Relaxed surfaces of Zn3SeO6 (R-3)

Miller indices refer to the conventional cell with roughly a = 8.4 Å, c = 10.1 Å. A slab's termination, or an adsorbate's site, needn't be the most stable one. Unless it was free, the lattice is the bulk crystal's, which may come from another functional.

A (12-32) slab (60 O, 10 Se and 30 Zn atoms), relaxed in r2SCAN+rVV10 with the first 36 atoms held:
100
Lattice="8.3581 0 0 -0.0124 10.2492 0 0 0 25.7207" pbc="T T F"
O 1.471 0.702 10.67
O 1.517 5.932 10.744
O 7.305 5.409 10.892
O 7.401 0.256 10.994
Zn 5.466 6.384 11.107
O 4.157 7.989 11.136
O 4.03 2.83 11.153
Zn 3.299 0.9 11.505
Zn 0.831 9.334 11.8
O 8.33 2.245 12.17
Zn 7.022 3.85 12.198
O 0.099 7.404 12.153
O 5.086 9.978 12.311
O 5.182 4.825 12.414
O 2.612 4.302 12.562
O 2.658 9.532 12.636
Zn 1.575 6.053 12.833
Zn 6.734 0.763 12.888
Se 4.154 3.408 12.86
Se 4.148 8.533 12.86
O 5.638 7.533 13.085
O 5.696 2.514 13.159
O 3.126 1.991 13.307
O 3.21 7.087 13.409
Zn 1.286 2.966 13.522
O 8.336 4.571 13.551
O 8.196 9.661 13.568
Zn 7.465 7.731 13.92
Zn 5.01 5.916 14.215
Zn 2.843 0.432 14.614
O 4.279 3.986 14.568
O 4.139 9.076 14.585
O 0.907 6.56 14.727
O 1.003 1.407 14.829
O 6.791 0.884 14.977
O 6.837 6.114 15.051
O 4.963 0.844 7.07
O 3.114 5.976 7.117
O 7.884 8.955 7.25
O 0.345 3.769 7.288
O 5.519 6.311 7.343
Zn 1.465 5.202 7.517
Zn 6.757 0.17 7.604
O 2.473 0.806 7.613
Zn 1.513 2.425 7.946
Zn 6.84 7.539 7.955
Se 4.379 5.301 8.064
Se 3.945 0.003 8.151
O 5.593 4.041 8.274
O 2.946 8.837 8.31
Zn 1.021 9.559 8.261
O 3.159 3.934 8.588
O 5.366 9.223 8.601
O 8.242 1.071 8.7
O 8.338 6.17 8.705
Zn 7.554 4.188 8.819
Zn 5.008 2.626 9.44
O 4.162 0.854 9.642
O 4.162 5.998 9.621
Zn 2.809 7.489 9.821
O 0.965 3.049 9.872
O 0.977 8.242 9.966
O 6.813 7.662 10.089
O 6.878 2.72 10.178
Se -0.001 1.667 10.429
Se 8.332 6.779 10.424
Zn 2.463 4.136 10.481
Zn 5.835 9.383 10.483
Zn 5.846 2.68 15.24
Zn 2.461 7.682 15.237
Se 8.334 0.037 15.297
Se 8.309 5.149 15.291
O 1.431 4.095 15.543
O 1.483 9.403 15.632
O 7.343 3.767 15.848
O 7.319 8.823 15.754
Zn 5.487 9.576 15.899
O 4.146 0.818 16.1
O 4.146 5.962 16.079
Zn 3.3 4.19 16.281
Zn 0.754 2.628 16.902
O 8.329 0.645 17.015
O 0.066 5.745 17.021
O 5.149 2.881 17.132
O 2.929 7.842 17.119
O 2.715 2.775 17.446
O 5.35 8.228 17.41
Zn 7.275 7.506 17.46
Se 4.363 6.813 17.57
Se 3.929 1.515 17.657
Zn 6.795 4.39 17.774
Zn 1.456 9.526 17.765
O 5.835 6.01 18.107
Zn 1.551 6.646 18.117
Zn 6.843 1.614 18.203
O 2.789 0.505 18.377
O 7.963 3.047 18.433
O 0.412 8.111 18.471
O 5.194 0.84 18.604
O 3.345 5.972 18.651

A (12-32) slab (60 O, 10 Se and 30 Zn atoms), relaxed in r2SCAN+rVV10 with the first 36 atoms held:
100
Lattice="8.3581 0 0 -0.0124 10.2492 0 0 0 27.0157" pbc="T T F"
O 1.459 4.115 11.317
O 1.505 9.345 11.391
O 7.293 8.822 11.54
O 7.389 3.669 11.642
O 4.157 1.153 11.783
O 4.017 6.243 11.8
Zn 5.453 9.797 11.755
Zn 3.286 4.313 12.153
Zn 0.831 2.498 12.448
O 0.099 0.568 12.8
O 8.318 5.658 12.817
Zn 7.009 7.263 12.846
O 5.086 3.141 12.959
O 5.17 8.238 13.061
O 2.6 7.715 13.209
O 2.658 2.696 13.283
Se 4.148 1.696 13.508
Zn 6.721 4.176 13.535
Se 4.142 6.821 13.508
Zn 1.562 9.466 13.48
O 5.638 0.697 13.732
O 5.684 5.927 13.807
O 3.114 5.404 13.955
O 3.21 0.251 14.057
O 8.196 2.824 14.215
Zn 1.274 6.379 14.17
O 8.324 7.984 14.199
Zn 7.465 0.895 14.568
Zn 4.997 9.329 14.863
O 4.139 2.24 15.232
O 4.266 7.399 15.215
Zn 2.83 3.845 15.261
O 0.894 9.973 15.374
O 0.991 4.82 15.476
O 6.779 4.297 15.624
O 6.825 9.527 15.699
O 4.233 2.455 6.976
Zn 3.872 0.656 7.487
O 3.211 9.009 7.698
O 8.003 2.127 7.847
O 5.214 4.587 8.111
Zn 6.913 3.617 8.238
O 2.566 4.041 8.194
O 5.412 9.865 8.186
Se 4.127 3.223 8.53
Zn 6.965 0.729 8.633
Zn 1.187 2.579 8.826
O 5.805 7.48 8.848
Se 4.429 8.5 8.766
O 3.008 1.73 9.028
Zn 2.023 5.582 9.093
O 5.547 2.303 9.152
O 8.34 4.526 9.34
O 3.437 7.003 9.258
O 8.276 9.599 9.4
Zn 7.604 7.753 9.835
Zn 5.077 5.745 9.857
O 4.142 3.982 10.303
O 4.085 9.153 10.336
O 0.954 6.565 10.414
Zn 2.764 0.569 10.584
O 0.929 1.435 10.638
O 6.783 0.849 10.818
O 6.859 6.096 10.813
Zn 5.706 2.636 11.071
Se 8.323 5.05 11.066
Zn 2.567 7.604 11.115
Se 8.3 10.244 11.077
Zn 2.59 0.757 15.945
Se 8.342 3.398 15.939
Zn 5.717 6.037 15.901
Se 8.318 8.592 15.95
O 1.512 2.544 16.198
O 1.425 7.545 16.203
O 7.367 1.958 16.378
Zn 5.532 2.824 16.432
O 7.33 7.077 16.601
O 4.199 4.489 16.68
O 4.142 9.66 16.713
Zn 0.68 5.889 17.181
Zn 3.207 7.897 17.159
O 0.007 4.043 17.615
O 8.301 9.116 17.676
O 4.847 6.639 17.758
O 2.749 1.09 17.864
Zn 6.261 8.06 17.923
O 5.288 1.663 17.988
Zn 7.109 0.814 18.19
Se 3.855 5.142 18.25
O 2.479 6.162 18.168
Zn 1.331 2.663 18.383
Se 4.169 0.17 18.486
O 2.872 3.777 18.83
O 5.718 9.601 18.821
Zn 1.37 10.025 18.778
O 3.069 9.055 18.905
O 0.293 1.266 19.169
O 5.073 4.633 19.317
Zn 4.424 2.736 19.529
O 4.063 0.938 20.04

A (11-20) slab (36 O, 6 Se and 18 Zn atoms), relaxed in r2SCAN+rVV10 with the first 23 atoms held:
60
Lattice="5.9145 0 0 -0.0176 8.3581 0 0 0 26.4143" pbc="T T F"
O 2.556 7.419 11.074
O 5.455 3.15 11.155
Zn 3.354 3.318 11.305
O 2.561 1.489 11.625
O 5.631 5.72 11.668
Zn 0.283 1.312 11.828
O 4.662 8.353 12.019
O 1.719 4.307 12.058
Se 2.957 0 12.571
Se -0.009 4.179 12.571
O 1.235 0.005 13.122
O 4.178 4.051 13.084
Zn 5.614 7.046 13.314
O 0.266 2.638 13.473
O 3.336 6.869 13.516
Zn 2.543 5.04 13.837
O 0.442 5.208 13.986
O 3.341 0.939 14.068
Zn 4.405 2.576 14.58
Zn 1.5 1.603 14.747
O 2.565 3.24 15.259
O 5.446 7.329 15.341
Zn 3.345 7.497 15.49
O 5.368 7.112 6.974
O 2.482 5.503 7.307
O 5.506 1.314 7.408
Zn 3.377 7.216 7.418
Zn 0.338 5.465 7.674
O 4.592 4.19 7.818
O 1.748 8.284 7.837
Se 0.025 8.284 8.248
Se 2.975 4.237 8.436
O 1.268 3.824 8.478
Zn 5.521 2.634 8.885
O 4.173 8.13 8.989
O 3.362 2.693 9.297
O 0.271 6.673 9.292
Zn 2.529 0.846 9.558
O 0.496 0.959 9.755
O 3.162 5.157 9.874
Zn 4.443 6.807 10.434
Zn 1.444 5.915 10.682
O 5.687 1.58 15.754
O 2.449 5.678 15.837
Zn 0.248 5.474 16.012
O 1.691 0.085 16.32
O 4.605 4.239 16.283
Se 5.879 0.097 16.716
Se 2.869 4.166 16.831
O 4.159 0.049 17.099
O 1.138 4.101 17.297
Zn 5.466 2.823 17.451
O 3.366 2.708 17.767
O 0.067 6.825 17.768
Zn 2.448 1.021 18.148
O 0.337 1.107 18.153
O 3.2 5.25 18.262
Zn 1.712 6.445 18.579
Zn 4.231 6.972 18.575
O 2.732 7.85 19.329

A (21-34) slab (72 O, 12 Se and 36 Zn atoms), relaxed in r2SCAN+rVV10 with the first 40 atoms held:
120
Lattice="5.9145 0 0 0.0176 18.7115 0 0 0 24.2115" pbc="T T F"
Zn 4.396 10.163 10.709
Zn 0.274 13.19 10.807
O 4.178 16.454 10.827
O 1.218 7.005 10.93
O 5.455 18.582 10.883
O 2.556 9.259 11
Zn 3.354 18.373 10.966
O 5.622 3.875 11.084
O 2.552 13.292 11.056
Se 2.94 7.5 11.171
Se 5.906 16.856 11.171
O 3.327 1.708 11.286
O 3.323 5.742 11.342
O 0.258 11.126 11.258
O 4.662 7.996 11.412
Zn 2.543 15.339 11.376
Zn 5.605 1.81 11.535
O 0.442 15.13 11.459
O 1.719 17.258 11.515
Zn 1.483 4.837 11.633
Zn 4.388 4.552 12.578
Zn 0.265 7.579 12.677
O 4.169 10.843 12.697
O 1.209 1.393 12.799
Zn 3.345 12.762 12.836
O 5.446 12.971 12.752
O 2.547 3.648 12.869
O 2.543 7.681 12.926
Se 2.931 1.889 13.041
Se 5.897 11.245 13.041
O 5.631 16.975 12.953
O 0.249 5.515 13.128
O 3.315 0.13 13.212
Zn 2.535 9.727 13.245
O 3.336 14.808 13.155
O 4.653 2.385 13.282
O 0.433 9.519 13.329
O 1.71 11.647 13.384
Zn 5.614 14.91 13.404
Zn 1.492 17.938 13.503
O 2.838 1.383 6.656
O 4.175 9.153 7.059
O 5.554 11.118 7.125
Zn 4.531 2.257 7.232
O 2.494 6.012 7.173
O 1.675 9.616 7.231
O 1.349 18.123 7.195
O 5.918 14.92 7.35
Zn 0.701 5.576 7.354
Zn 3.387 10.964 7.382
O 0.108 3.58 7.477
Zn 2.648 7.878 7.545
Se 5.854 9.452 7.532
O 3.304 12.879 7.521
O 0.187 7.675 7.639
O 3.414 16.952 7.58
Se 2.968 18.627 7.573
Zn 5.75 13.087 7.735
O 4.665 0.404 7.832
Zn 1.519 15.983 7.765
Zn 4.61 15.651 8.61
Zn 3.273 5.331 8.831
Zn 0.315 18.668 8.875
O 4.049 3.353 8.969
O 5.378 5.478 8.968
O 1.257 12.58 9.082
O 2.694 14.868 9.071
O 2.485 0.357 9.212
Se 5.802 3.737 9.282
O 5.829 9.545 9.256
Se 2.984 13.129 9.255
O 3.345 7.357 9.409
O 3.323 11.242 9.445
O 0.318 16.719 9.419
O 4.699 13.457 9.536
O 0.366 2.041 9.565
O 1.629 4.206 9.556
Zn 2.443 2.346 9.684
Zn 5.585 7.385 9.665
Zn 1.536 10.578 9.906
Zn 4.352 17.522 14.306
Zn 0.285 2.005 14.547
Zn 3.428 7.043 14.528
O 5.505 7.348 14.647
O 4.242 5.183 14.655
O 1.189 14.643 14.676
O 2.526 2.032 14.803
O 5.57 11.382 14.793
O 2.565 16.859 14.766
Se 0.068 5.652 14.929
O 3.386 9.032 14.999
Se 2.905 14.972 14.957
O 0.059 18.556 14.955
O 3.194 13.232 15.141
O 4.631 15.521 15.129
O 0.493 3.912 15.243
O 1.822 6.036 15.243
Zn 5.573 9.433 15.337
Zn 2.597 4.058 15.38
Zn 1.278 12.45 15.602
O 1.206 8.985 16.379
Zn 4.369 12.118 16.447
Zn 0.138 15.014 16.476
O 5.684 1.715 16.572
Se 2.92 9.473 16.639
O 2.474 11.149 16.631
Zn 3.223 1.512 16.667
O 5.762 5.809 16.735
O 2.584 15.222 16.691
Se 0.034 18.649 16.679
Zn 2.501 17.137 16.83
Zn 5.17 3.813 16.857
O 5.885 13.18 16.862
O 3.376 3.377 17.038
Zn 1.339 7.132 16.979
O 4.539 9.978 17.016
O 4.213 18.484 16.98
O 0.334 16.983 17.087
O 1.696 0.237 17.152
O 3.032 8.006 17.556

A (11-23) slab (48 O, 8 Se and 24 Zn atoms), relaxed in r2SCAN+rVV10 with the first 32 atoms held:
80
Lattice="5.9145 0 0 0.0088 13.233 0 0 0 24.2647" pbc="T T F"
O 5.631 3.021 10.208
O 3.332 4.906 10.2
Zn 1.492 4.052 10.616
O 5.455 12.261 10.575
O 3.336 0.905 10.714
Zn 3.354 12.067 10.687
O 4.178 10.147 10.821
Zn 5.614 1.041 10.946
Se 5.906 10.593 11.104
Zn 0.274 6.913 11.262
O 1.719 11.04 11.387
O 2.552 7.049 11.494
Zn 2.543 9.12 11.521
Zn 4.396 3.902 11.592
O 0.442 8.926 11.633
O 2.556 3.048 12.008
O 0.258 4.933 12
O 1.218 0.807 12.257
Se 2.94 1.332 12.426
O 4.662 1.856 12.595
O 3.332 12.848 12.844
O 5.631 10.963 12.851
O 5.446 6.971 13.218
Zn 3.345 6.776 13.331
Zn 1.492 11.994 13.259
O 3.336 8.847 13.358
O 4.169 4.856 13.464
Zn 5.614 8.983 13.59
Se 5.897 5.303 13.748
Zn 0.265 1.622 13.905
O 1.71 5.749 14.031
O 2.543 1.759 14.137
O 2.32 12.246 6.095
O 4.834 12.068 7.213
Se 3.229 11.718 7.294
O 5.749 8.146 7.597
O 3.077 10.072 7.572
O 5.322 4.435 7.911
O 3.268 6.263 8.079
Zn 1.396 8.985 8.107
O 4.065 2.301 8.165
Zn 3.277 4.304 8.16
Zn 5.605 6.369 8.254
Se 5.73 2.799 8.452
O 1.725 3.219 8.645
Zn 0.254 12.265 8.669
O 2.611 12.425 8.735
Zn 4.512 9.005 8.842
O 0.506 0.933 8.997
Zn 2.476 1.393 9.019
O 0.3 10.306 9.308
O 2.635 8.371 9.431
O 1.217 6.109 9.633
Se 2.952 6.623 9.792
O 4.665 7.1 9.998
Zn 4.376 11.735 14.135
O 0.419 3.596 14.279
Zn 2.529 3.899 14.45
O 0.089 12.81 14.623
O 2.594 11.138 14.659
O 1.2 9.006 14.819
Se 2.901 9.307 15.078
O 4.637 9.85 15.214
O 3.203 7.619 15.449
O 5.597 5.58 15.552
Zn 5.13 3.666 15.924
O 5.736 1.636 16
Zn 3.135 1.438 16.051
O 3.325 3.303 16.132
Se 0.035 13.132 16.33
Zn 1.467 6.667 16.428
Zn 0.256 9.537 16.553
O 4.195 13.014 16.566
Zn 2.565 11.675 16.694
O 1.711 0.23 16.766
Zn 4.404 6.826 16.838
O 2.555 9.759 16.781
O 0.297 11.55 16.978
O 0.068 7.752 17.178
O 2.906 5.853 17.308

A (11-20) slab (36 O, 6 Se and 18 Zn atoms), relaxed in r2SCAN+rVV10:
60
Lattice="5.9145 0 0 -0.0176 8.3581 0 0 0 26.3291" pbc="T T F"
O 2.961 3 7.342
Zn 1.517 1.905 7.627
O 5.463 7.129 7.572
O 2.477 5.5 7.88
O 5.649 1.336 8.007
Zn 3.459 7.099 8.031
Zn 0.461 5.418 8.259
O 1.865 0.006 8.357
O 4.743 4.317 8.583
Se 3.031 4.017 8.763
Se 0.069 8.207 8.919
O 1.276 3.725 9.097
O 4.281 8.071 9.569
Zn 5.517 2.718 9.665
O 3.474 2.579 9.887
O 0.409 6.686 9.87
Zn 2.662 0.771 10.258
O 0.567 0.908 10.324
O 3.108 5.009 10.415
Zn 4.421 6.455 10.875
Zn 1.542 5.901 11.327
O 2.757 7.402 11.627
O 5.547 3.147 11.722
Zn 3.328 3.337 11.807
O 2.554 1.493 12.202
O 5.632 5.73 12.254
Zn 0.347 1.299 12.359
O 1.732 4.341 12.737
O 4.686 0.142 12.82
Se 2.957 0 13.165
Se -0.009 4.179 13.165
O 1.211 8.216 13.509
O 4.165 4.017 13.592
Zn 5.55 7.059 13.971
O 0.265 2.628 14.075
O 3.343 6.865 14.127
Zn 2.569 5.021 14.522
O 0.35 5.211 14.607
O 3.14 0.957 14.702
Zn 4.355 2.457 15.002
Zn 1.476 1.903 15.454
O 2.789 3.349 15.914
O 5.33 7.45 16.006
Zn 3.235 7.587 16.071
O 2.423 5.779 16.442
O 5.488 1.672 16.459
Zn 0.38 5.64 16.664
O 1.616 0.287 16.76
O 4.621 4.634 17.233
Se 5.828 0.152 17.41
Se 2.865 4.341 17.566
O 1.154 4.042 17.746
O 4.031 8.352 17.972
Zn 5.436 2.94 18.07
Zn 2.438 1.26 18.298
O 0.248 7.022 18.322
O 3.42 2.858 18.449
Zn 4.379 6.453 18.702
O 0.434 1.23 18.757
O 2.936 5.358 18.987

A (10-11) slab (48 O, 8 Se and 24 Zn atoms), relaxed in r2SCAN+rVV10:
80
Lattice="5.9145 0 0 0.0176 11.8289 0 0 0 25.7689" pbc="T T F"
O 1.849 1.3 6.394
Se 0.292 0.714 6.657
O 5.887 7.852 6.954
O 5.257 2.136 7.087
Zn 3.308 1.862 7.445
O 2.663 6.522 7.602
Zn 1.61 8.162 7.595
Zn 4.529 6.923 7.795
O 3.085 9.225 8.124
O 0.347 11.749 8.137
O 3.292 3.591 8.314
Zn 5.56 3.575 8.492
O 5.701 5.465 8.726
Zn 1.613 6.003 9.219
O 3.268 1.251 9.411
Zn 1.533 0.271 9.603
O 1.204 2.753 9.561
O 4.065 7.393 9.705
O 1.544 8.128 9.712
Se 3.193 8.936 9.877
O 4.796 9.728 9.942
Se 2.91 3.115 9.964
Zn 4.391 11.627 10.231
O 2.476 10.548 10.31
O 4.644 3.349 10.384
O 2.614 4.827 10.456
Zn 4.599 5.59 10.46
O 0.195 0.516 11.009
Zn 0.085 8.563 11.032
O 0.307 6.521 11.344
Zn 0.278 2.581 11.422
O 2.522 2.602 11.649
O 3.158 8.635 11.643
O 4.166 11.543 12.308
O 0.465 10.058 12.352
Zn 2.535 10.304 12.515
O 4.209 5.699 12.576
O 0.453 4.261 12.655
Zn 2.531 4.47 12.66
Se 5.897 11.72 12.76
Se 0.027 6.041 13.008
Zn 3.374 1.462 13.109
O 5.452 1.671 13.114
O 1.697 0.233 13.192
Zn 3.388 7.457 13.254
O 5.458 7.703 13.417
O 1.758 6.218 13.46
O 3.384 3.33 14.12
O 2.765 9.126 14.126
Zn 5.627 3.351 14.347
O 5.617 11.24 14.425
Zn 5.838 9.198 14.737
O 5.71 5.416 14.76
Zn 1.306 0.343 15.309
O 3.291 1.105 15.313
O 1.262 2.583 15.385
Zn 1.533 6.134 15.538
O 3.447 7.213 15.459
Se 2.996 2.817 15.805
O 1.127 8.033 15.827
Se 2.731 8.825 15.892
O 4.379 9.633 16.057
O 1.858 10.368 16.064
O 4.702 3.18 16.208
Zn 4.373 5.661 16.166
O 2.638 4.681 16.358
Zn 4.31 11.758 16.55
O 0.205 0.467 17.043
Zn 0.346 2.357 17.277
O 2.614 2.342 17.455
O 5.577 6.012 17.632
O 2.838 8.536 17.645
Zn 1.395 10.838 17.974
Zn 4.314 9.598 18.174
O 3.26 11.239 18.166
Zn 2.598 4.07 18.324
O 0.648 3.796 18.681
O 0.036 9.909 18.815
Se 5.613 5.218 19.111
O 4.057 4.632 19.375

A (11-20) slab (60 O, 10 Se and 30 Zn atoms), relaxed in r2SCAN+rVV10 with the first 38 atoms held:
100
Lattice="5.9145 0 0 -0.0176 8.3581 0 0 0 34.6996" pbc="T T F"
O 1.235 0.005 13.716
O 4.178 4.051 13.678
Zn 5.614 7.046 13.908
O 0.266 2.638 14.067
O 3.336 6.869 14.11
Zn 2.543 5.04 14.431
O 0.442 5.208 14.58
O 3.341 0.939 14.662
Zn 4.405 2.576 15.174
Zn 1.5 1.603 15.341
O 2.565 3.24 15.853
O 5.446 7.329 15.934
Zn 3.345 7.497 16.084
O 5.639 1.541 16.447
O 2.552 5.668 16.404
Zn 0.274 5.491 16.607
O 1.728 0.128 16.837
O 4.671 4.174 16.799
Se 0 0 17.35
Se 2.948 4.179 17.35
O 1.226 4.185 17.901
O 4.169 8.23 17.863
Zn 5.623 2.867 18.093
O 3.345 2.69 18.295
O 0.258 6.817 18.252
Zn 2.552 0.861 18.616
O 0.451 1.029 18.765
O 3.332 5.118 18.847
Zn 4.396 6.755 19.359
Zn 1.492 5.782 19.526
O 2.556 7.419 20.038
O 5.455 3.15 20.12
Zn 3.354 3.318 20.269
O 2.561 1.489 20.589
O 5.631 5.72 20.633
Zn 0.283 1.312 20.792
O 1.719 4.307 21.022
O 4.662 8.353 20.984
O 2.829 3.079 7.373
Zn 1.444 1.935 7.635
O 5.386 7.197 7.609
O 2.406 5.567 7.901
O 5.581 1.399 8.041
Zn 3.393 7.153 8.078
Zn 0.379 5.481 8.287
O 1.793 0.06 8.374
O 4.685 4.334 8.525
Se 2.97 4.094 8.795
Se 0.001 8.266 8.955
O 1.225 3.862 9.23
O 4.209 8.147 9.609
Zn 5.467 2.79 9.666
O 3.416 2.648 9.901
O 0.335 6.757 9.903
Zn 2.596 0.843 10.272
O 0.521 0.975 10.348
O 3.146 5.1 10.411
Zn 4.374 6.61 10.991
Zn 1.501 5.839 11.252
O 5.461 3.15 11.739
O 2.589 7.425 11.682
Zn 3.333 3.347 11.84
O 2.565 1.5 12.225
O 5.621 5.717 12.264
Zn 0.293 1.304 12.386
O 4.691 0.014 12.647
O 1.715 4.309 12.66
Se 2.973 0.012 13.175
Se 5.899 4.16 13.171
Se -0.002 4.198 21.529
Se 2.924 8.346 21.525
O 4.182 4.049 22.04
O 1.206 8.344 22.053
Zn 5.604 7.054 22.314
O 0.276 2.641 22.436
O 3.332 6.858 22.475
Zn 2.564 5.011 22.859
O 3.307 0.933 23.018
O 0.436 5.208 22.961
Zn 4.396 2.519 23.448
Zn 1.523 1.748 23.708
O 2.751 3.258 24.289
O 5.376 7.383 24.352
Zn 3.3 7.515 24.428
O 5.562 1.601 24.797
O 2.481 5.71 24.799
Zn 0.43 5.568 25.034
O 1.688 0.211 25.09
O 4.672 4.496 25.47
Se 5.896 0.092 25.745
Se 2.927 4.264 25.904
O 1.211 4.024 26.174
O 4.104 8.298 26.325
Zn 5.518 2.877 26.413
Zn 2.504 1.205 26.622
O 0.316 6.959 26.659
O 3.491 2.791 26.799
O 0.511 1.161 27.091
Zn 4.453 6.423 27.064
O 3.068 5.279 27.327

A (12-32) slab (96 O, 16 Se and 48 Zn atoms), relaxed in r2SCAN+rVV10 with the first 56 atoms held:
160
Lattice="8.3581 0 0 -0.0124 10.2492 0 0 0 34.2612" pbc="T T F"
O 5.638 0.697 13.732
O 5.684 5.927 13.807
O 3.114 5.404 13.955
O 3.21 0.251 14.057
O 8.196 2.824 14.215
Zn 1.274 6.379 14.17
O 8.324 7.984 14.199
Zn 7.465 0.895 14.568
Zn 4.997 9.329 14.863
O 4.139 2.24 15.232
O 4.266 7.399 15.215
Zn 2.83 3.845 15.261
O 0.894 9.973 15.374
O 0.991 4.82 15.476
O 6.779 4.297 15.624
O 6.825 9.527 15.699
Se 8.321 3.403 15.923
Zn 5.741 6.048 15.895
Se 8.315 8.527 15.923
Zn 2.542 0.758 15.951
O 1.447 7.528 16.147
O 1.505 2.509 16.222
O 7.293 1.985 16.37
O 7.377 7.082 16.472
Zn 5.453 2.961 16.585
O 4.145 4.566 16.614
O 4.005 9.656 16.631
Zn 3.274 7.726 16.983
Zn 0.818 5.911 17.278
O 0.087 3.981 17.631
O 8.305 9.071 17.648
Zn 7.009 0.427 17.676
O 5.074 6.554 17.789
O 5.17 1.402 17.891
O 2.6 0.879 18.039
O 2.645 6.109 18.114
Zn 1.562 2.63 18.311
Se 4.136 5.109 18.338
Se 4.129 10.234 18.338
Zn 6.709 7.589 18.366
O 5.626 4.11 18.563
O 5.671 9.34 18.637
O 3.101 8.817 18.785
O 3.198 3.664 18.887
O 8.324 1.148 19.029
O 8.184 6.237 19.046
Zn 1.262 9.792 19
Zn 7.453 4.308 19.398
Zn 4.997 2.493 19.693
O 4.266 0.563 20.046
O 4.126 5.653 20.063
Zn 2.818 7.258 20.091
O 0.894 3.136 20.204
O 0.978 8.233 20.307
O 6.825 2.691 20.529
O 6.767 7.71 20.455
O 4.241 2.434 6.97
Zn 3.867 0.643 7.475
O 3.22 9.006 7.706
O 8.006 2.087 7.837
O 5.225 4.558 8.082
Zn 6.916 3.581 8.224
O 2.575 4.035 8.167
O 5.426 9.871 8.163
Se 4.127 3.208 8.518
Zn 6.977 0.704 8.649
Zn 1.179 2.575 8.824
O 5.82 7.484 8.796
Se 4.453 8.509 8.764
O 3.004 1.731 9.025
Zn 2.045 5.579 9.065
O 5.545 2.288 9.163
O 0.01 4.436 9.345
O 3.458 7.002 9.264
O 8.292 9.576 9.429
Zn 5.08 5.735 9.787
Zn 7.596 7.74 9.84
O 4.131 3.989 10.275
O 0.941 6.563 10.338
O 4.138 9.158 10.331
Zn 2.796 0.587 10.592
O 0.929 1.435 10.65
O 6.844 6.052 10.708
O 6.803 0.81 10.846
Se 8.304 5.057 11.037
Zn 5.707 2.61 11.076
Zn 2.556 7.594 11.092
Se 8.332 10.217 11.101
O 1.449 4.201 11.383
O 1.586 9.373 11.394
O 7.34 8.763 11.593
O 7.361 3.666 11.657
O 4.181 1.138 11.807
O 4.045 6.254 11.801
Zn 5.493 9.801 11.795
Zn 3.322 4.317 12.11
Zn 0.82 2.515 12.413
O 8.295 5.756 12.719
O 0.137 0.538 12.822
Zn 6.992 7.276 12.906
O 5.084 3.139 12.952
O 5.159 8.251 13.061
O 2.588 7.706 13.196
O 2.663 2.691 13.26
Se 4.143 1.698 13.521
Zn 6.706 4.177 13.537
Se 4.131 6.812 13.494
Zn 1.573 9.455 13.489
Se 8.319 1.69 20.74
Zn 5.744 9.46 20.724
Zn 2.519 4.182 20.772
Se 8.319 6.825 20.767
O 1.441 0.696 21.001
O 1.505 5.931 21.065
O 7.291 5.386 21.2
O 7.378 0.249 21.309
O 3.968 2.849 21.439
Zn 5.458 6.361 21.355
O 4.155 7.88 21.542
Zn 3.284 0.873 21.848
Zn 0.77 9.32 22.151
O 8.282 2.25 22.454
Zn 6.957 3.836 22.466
O 0.047 7.383 22.46
O 5.089 9.971 22.604
O 5.11 4.874 22.668
O 2.506 4.264 22.868
O 2.643 9.436 22.879
Zn 6.755 0.778 23.185
Se 4.119 3.42 23.16
Zn 1.536 6.042 23.169
Se 4.147 8.58 23.224
O 5.659 2.578 23.415
O 3.175 1.953 23.611
O 5.606 7.585 23.553
Zn 1.308 2.801 23.669
O 8.312 4.479 23.93
O 3.151 7.074 23.923
O 8.319 9.648 23.986
Zn 4.854 5.897 24.422
Zn 7.37 7.902 24.475
O 4.159 4.061 24.832
O 4.082 9.201 24.917
O 0.634 6.635 24.997
O 6.917 1.099 25.098
O 1.101 1.657 25.237
Zn 2.047 8.058 25.196
Zn 2.926 0.812 25.437
Se 7.997 5.127 25.497
O 6.63 6.153 25.465
Zn 5.485 2.683 25.613
Se 8.336 0.18 25.743
Zn 5.534 10.056 26.037
O 7.025 3.766 26.099
O 1.517 9.602 26.094
O 7.225 9.079 26.179
O 4.457 1.3 26.424
O 0.872 4.631 26.555
Zn 0.237 2.745 26.787
O 8.222 0.954 27.292
